Relaxed surfaces of C12Hf16S8Ag (R-3m)

Miller indices refer to the conventional cell with roughly a = 6.7 Å, c = 44.0 Å. A slab's termination, or an adsorbate's site, needn't be the most stable one. Unless it was free, the lattice is the bulk crystal's, which may come from another functional.

A (0001) slab (2 Ag, 24 C, 32 Hf and 16 S atoms), relaxed in r2SCAN:
74
Lattice="6.717 0 0 0 11.6342 0 0 0 29.9282" pbc="T T F"
Ag 0 0 7.763
S 1.705 0.986 9.399
S 5.012 0.986 9.399
S 0 3.872 9.412
S 3.358 3.881 9.414
S 1.68 6.786 9.413
S 5.037 6.786 9.413
S 0 9.666 9.397
S 3.358 9.703 9.415
Hf 0 1.954 11.02
Hf 3.358 1.964 11.021
Hf 1.68 4.85 10.993
Hf 5.037 4.85 10.993
Hf 0 7.731 11.006
Hf 3.358 7.751 10.994
Hf 1.689 10.656 11.023
Hf 5.028 10.656 11.023
C 0 0 12.283
C 3.358 0.002 12.281
C 1.68 2.905 12.284
C 5.037 2.905 12.284
C 0 5.82 12.29
C 3.358 5.819 12.293
C 1.677 8.73 12.288
C 5.04 8.73 12.288
Hf 0 3.882 13.649
Hf 1.68 6.785 13.647
Hf 5.037 6.785 13.647
Hf 0 9.69 13.648
Hf 1.678 0.969 13.652
Hf 5.039 0.969 13.652
Hf 3.358 3.884 13.651
Hf 3.358 9.69 13.653
C 0 1.939 14.964
C 3.358 1.939 14.964
C 1.68 4.845 14.962
C 5.037 4.845 14.962
C 0 7.756 14.964
C 3.358 7.756 14.964
C 1.68 10.667 14.966
C 5.037 10.667 14.966
Hf 1.678 2.909 16.276
Hf 5.039 2.909 16.276
Hf 0 5.822 16.281
Hf 3.358 5.822 16.276
Hf 1.68 8.727 16.282
Hf 5.037 8.727 16.282
Hf 0 11.63 16.279
Hf 3.358 11.628 16.277
C 1.68 0.973 17.644
C 5.037 0.973 17.644
C 0 3.878 17.646
C 3.358 3.876 17.647
C 1.677 6.783 17.64
C 5.04 6.783 17.64
C 0 9.693 17.638
C 3.358 9.694 17.636
Hf 0 1.925 18.908
Hf 3.358 1.914 18.907
Hf 1.689 4.856 18.905
Hf 5.028 4.856 18.905
Hf 0 7.782 18.923
Hf 3.358 7.761 18.934
Hf 1.68 10.662 18.935
Hf 5.037 10.662 18.935
S 0 0.006 20.516
S 1.705 2.892 20.53
S 5.012 2.892 20.53
S 0 5.846 20.531
S 3.358 5.809 20.513
S 1.68 8.727 20.516
S 5.037 8.727 20.516
S 3.358 11.631 20.514
Ag 0 3.878 22.165

A (0001) slab (1 Ag, 12 C, 16 Hf and 8 S atoms), relaxed in r2SCAN with the first 16 atoms held:
37
Lattice="6.717 0 0 -3.3585 5.8171 0 0 0 28.0247" pbc="T T F"
C 0 0 12.292
C 3.358 0.004 12.285
C 1.683 2.906 12.285
C 5.034 2.906 12.285
Hf 1.679 0.969 13.649
Hf 5.038 0.969 13.649
Hf 3.358 3.878 13.649
Hf 0 3.878 13.655
C 0 1.939 14.964
C 3.358 1.939 14.964
C -1.679 4.848 14.964
C 1.679 4.848 14.964
Hf 0 0 16.274
Hf 3.358 0 16.28
Hf -1.679 2.909 16.28
Hf 1.679 2.909 16.28
Ag 0 0 7.795
S 1.707 0.985 9.402
S 5.01 0.985 9.402
S 3.358 3.846 9.402
S 0 3.878 9.418
Hf 0 1.95 11.029
Hf 3.358 1.939 11.04
Hf -1.67 4.842 11.029
Hf 1.67 4.842 11.029
C 1.679 0.969 17.626
C 5.038 0.969 17.626
C 0 3.878 17.627
C 3.358 3.878 17.626
Hf 0 1.939 18.931
Hf 3.358 1.939 18.933
Hf -1.68 4.848 18.931
Hf 1.68 4.848 18.931
S 0 0 20.509
S 3.358 0 20.508
S -1.679 2.909 20.508
S 1.679 2.909 20.508

A (0001) slab with F added as an adsorbate (2 Ag, 24 C, 1 F, 32 Hf and 16 S atoms), relaxed in r2SCAN with the first 41 atoms held:
75
Lattice="6.717 0 0 0 11.6342 0 0 0 29.9282" pbc="T T F"
Ag 0 0 6.513
S 1.705 0.986 8.149
S 5.012 0.986 8.149
S 0 9.666 8.147
S 0 3.872 8.162
S 3.358 3.881 8.164
S 1.68 6.786 8.163
S 5.037 6.786 8.163
S 3.358 9.703 8.165
Hf 1.68 4.85 9.743
Hf 5.037 4.85 9.743
Hf 3.358 7.751 9.744
Hf 0 1.954 9.77
Hf 3.358 1.964 9.771
Hf 0 7.731 9.756
Hf 1.689 10.656 9.773
Hf 5.028 10.656 9.773
C 0 0 11.033
C 3.358 0.002 11.031
C 1.68 2.905 11.034
C 5.037 2.905 11.034
C 0 5.82 11.04
C 3.358 5.819 11.043
C 1.677 8.73 11.038
C 5.04 8.73 11.038
Hf 1.678 0.969 12.402
Hf 5.039 0.969 12.402
Hf 0 3.882 12.399
Hf 3.358 3.884 12.401
Hf 1.68 6.785 12.397
Hf 5.037 6.785 12.397
Hf 0 9.69 12.398
Hf 3.358 9.69 12.403
C 0 1.939 13.714
C 3.358 1.939 13.714
C 1.68 4.845 13.712
C 5.037 4.845 13.712
C 0 7.756 13.714
C 3.358 7.756 13.714
C 1.68 10.667 13.716
C 5.037 10.667 13.716
Hf 1.682 2.911 15.03
Hf 5.037 2.91 15.037
Hf 0.002 5.818 15.033
Hf 3.359 5.818 15.036
Hf 1.677 8.722 15.039
Hf 5.041 8.723 15.038
Hf 0 11.629 15.035
Hf 3.359 11.63 15.028
C 1.675 0.974 16.393
C 5.039 0.975 16.387
C 3.364 3.873 16.388
C 6.716 3.876 16.385
C 1.681 6.786 16.379
C 5.039 6.783 16.383
C 0 9.696 16.382
C 3.356 9.697 16.384
Hf 0.006 1.935 17.659
Hf 3.355 1.918 17.671
Hf 1.682 4.857 17.68
Hf 5.043 4.865 17.675
Hf 0.001 7.758 17.695
Hf 3.358 7.754 17.692
Hf 1.688 10.657 17.687
Hf 5.027 10.657 17.685
S 3.359 0.001 19.266
S 1.696 2.924 19.264
S 5.007 2.925 19.297
S 0.002 5.815 19.262
S 3.362 5.818 19.261
S 1.68 8.727 19.265
S 5.037 8.726 19.261
S 6.71 11.617 19.268
Ag 6.527 2.066 20.958
F 0.825 1.549 22.558
